Relaxed crystal structures

NdAgCl4 (I41/a), relaxed in r2SCAN:
{"group": "I4_1/a", "origin": 2, "cell": {"a": 6.811, "c": 13.39}, "sites": [["Ag", "4a", 0, 0.25, 0.125], ["Nd", "4b", 0, 0.25, 0.625], ["Cl", "16f", 0.1771, 0.041, 0.7915]]}

CsAgCl2 (Cmcm), relaxed in PBEsol:
{"group": "Cmcm", "cell": {"a": 4.368, "b": 18.891, "c": 5.541}, "sites": [["Cs", "4c", 0, 0.4136, 0.25], ["Ag", "4c", 0, 0.1995, 0.25], ["Cl", "4c", 0, 0.7724, 0.25], ["Cl", "4c", 0, 0.0682, 0.25]]}

Ag5Hg2Cl9 (I4/mmm), relaxed in r2SCAN:
{"group": "I4/mmm", "cell": {"a": 4.107, "c": 46.298}, "sites": [["Cl", "2a", 0, 0, 0], ["Ag", "2b", 0, 0, 0.5], ["Ag", "4e", 0, 0, 0.0582], ["Cl", "4e", 0, 0, 0.4435], ["Cl", "4e", 0, 0, 0.1162], ["Ag", "4e", 0, 0, 0.3881], ["Hg", "4e", 0, 0, 0.1739], ["Cl", "4e", 0, 0, 0.3345], ["Cl", "4e", 0, 0, 0.2234]]}

Ag2ZnCl4 (P21/m), relaxed in r2SCAN:
{"group": "P2_1/m", "cell": {"a": 6.699, "b": 3.739, "c": 12.718, "beta": 103.07}, "sites": [["Ag", "2e", 0.6452, 0.25, 0.1459], ["Ag", "2e", 0.1365, 0.75, 0.1236], ["Zn", "2e", 0.3731, 0.25, 0.3848], ["Cl", "2e", 0.2607, 0.25, -0.0078], ["Cl", "2e", 1.0542, 0.25, 0.264], ["Cl", "2e", 0.5114, 0.75, 0.2741], ["Cl", "2e", 0.2888, -0.25, 0.495]]}

Ag2HgCl4 (P21/m), relaxed in r2SCAN:
{"group": "P2_1/m", "cell": {"a": 6.619, "b": 4.036, "c": 13.467, "beta": 76.16}, "sites": [["Ag", "2e", 0.5176, 0.25, 0.1269], ["Ag", "2e", 0.0352, 0.75, 0.1191], ["Hg", "2e", 0.0305, 0.25, 0.3713], ["Cl", "2e", 0.2549, 0.25, -0.0136], ["Cl", "2e", 0.815, 0.25, 0.2525], ["Cl", "2e", 0.3024, 0.75, 0.2357], ["Cl", "2e", 0.2411, 0.25, 0.4909]]}

Ag2AuCl5 (P-1), relaxed in r2SCAN:
{"group": "P-1", "cell": {"a": 6.652, "b": 4.087, "c": 15.282, "alpha": 81.27, "beta": 85.4, "gamma": 85.65}, "sites": [["Ag", "2i", 0.5935, 0.1704, 0.1018], ["Ag", "2i", 0.0719, 0.7373, 0.113], ["Au", "2i", 0.6769, 0.5412, 0.3106], ["Cl", "2i", 0.2386, 0.2165, 0.012], ["Cl", "2i", 0.8989, 0.2609, 0.2114], ["Cl", "2i", 0.4307, 0.6149, 0.2025], ["Cl", "2i", 0.9208, 0.4867, 0.4076], ["Cl", "2i", 0.4723, 0.84, 0.3988]]}

Ag5Hg2Cl9 (C2/m), relaxed in r2SCAN:
{"group": "C2/m", "cell": {"a": 5.622, "b": 5.437, "c": 25.379, "beta": 95.23}, "sites": [["Cl", "2a", 0, 0, 0], ["Ag", "2b", 0, 0.5, 0], ["Ag", "4i", 0.0475, 0, 0.1116], ["Cl", "4i", 0.5461, 0, 0.1094], ["Cl", "4i", 0.0938, 0, 0.2223], ["Ag", "4i", 0.5957, 0, 0.2175], ["Cl", "4i", 0.5791, 0, 0.3314], ["Hg", "4i", 0.9198, 0, 0.3896], ["Cl", "4i", 0.2587, 0, 0.4481]]}

Ag5Ge2Cl9 (P-1), relaxed in r2SCAN:
{"group": "P-1", "cell": {"a": 3.954, "b": 3.91, "c": 24.926, "alpha": 94.35, "beta": 93.5, "gamma": 89.98}, "sites": [["Cl", "1a", 0, 0, 0], ["Ag", "1e", 0.5, 0.5, 0], ["Ag", "2i", 0.0439, 0.0511, 0.1117], ["Cl", "2i", 0.5433, 0.5509, 0.1111], ["Cl", "2i", 0.0864, 0.1034, 0.223], ["Ag", "2i", 0.588, 0.6025, 0.2219], ["Cl", "2i", 0.6077, 0.6613, 0.3428], ["Ge", "2i", 0.1735, 0.1753, 0.3588], ["Cl", "2i", 0.2346, 0.2193, 0.446]]}

Ag2BCl5 (P-1), relaxed in r2SCAN:
{"group": "P-1", "cell": {"a": 5.131, "b": 4.224, "c": 18.853, "alpha": 87.43, "beta": 93.29, "gamma": 95.41}, "sites": [["Ag", "2i", 0.271, 0.3072, 0.0731], ["Ag", "2i", 0.7312, 0.7121, 0.1364], ["B", "2i", 0.8554, 0.3869, 0.3588], ["Cl", "2i", 0.7581, 0.2355, 0.0454], ["Cl", "2i", 0.2441, 0.7851, 0.1638], ["Cl", "2i", 0.6908, 0.2684, 0.2794], ["Cl", "2i", 0.1375, 0.6481, 0.3576], ["Cl", "2i", 0.7323, 0.2431, 0.4393]]}

Ag2AsCl5 (P-1), relaxed in r2SCAN:
{"group": "P-1", "cell": {"a": 5.216, "b": 4.56, "c": 18.429, "alpha": 78.23, "beta": 102.54, "gamma": 92.33}, "sites": [["Ag", "2i", 0.3146, 0.3436, 0.0912], ["Ag", "2i", 0.8197, 0.6873, 0.1203], ["As", "2i", 0.7775, 0.4687, 0.3399], ["Cl", "2i", 0.7776, 0.2446, 0.0459], ["Cl", "2i", 0.3532, 0.7849, 0.1658], ["Cl", "2i", 0.9109, 0.237, 0.2589], ["Cl", "2i", 0.1639, 0.5609, 0.4044], ["Cl", "2i", 0.6856, 0.0728, 0.4192]]}

Ag5Hg2Cl9 (P-1), relaxed in r2SCAN:
{"group": "P-1", "cell": {"a": 5.511, "b": 4.028, "c": 17.461, "alpha": 91.39, "beta": 96.14, "gamma": 87.9}, "sites": [["Cl", "1a", 0, 0, 0], ["Ag", "1d", 0.5, 0, 0], ["Ag", "2i", 0.0353, 0.5078, 0.115], ["Cl", "2i", 0.5349, 0.5039, 0.1092], ["Cl", "2i", 0.0738, 0.0113, 0.224], ["Ag", "2i", 0.5577, 0.0247, 0.2145], ["Cl", "2i", 0.6346, 0.5485, 0.3296], ["Hg", "2i", 0.9624, 0.8651, 0.3833], ["Cl", "2i", 0.2318, 0.2321, 0.4489]]}

Ag5Sn2Cl9 (I4/mmm), relaxed in r2SCAN:
{"group": "I4/mmm", "cell": {"a": 4.067, "c": 49.53}, "sites": [["Cl", "2a", 0, 0, 0], ["Ag", "2b", 0, 0, 0.5], ["Ag", "4e", 0, 0, 0.0538], ["Cl", "4e", 0, 0, 0.4462], ["Cl", "4e", 0, 0, 0.1075], ["Ag", "4e", 0, 0, 0.3923], ["Sn", "4e", 0, 0, 0.1761], ["Cl", "4e", 0, 0, 0.3332], ["Cl", "4e", 0, 0, 0.2236]]}
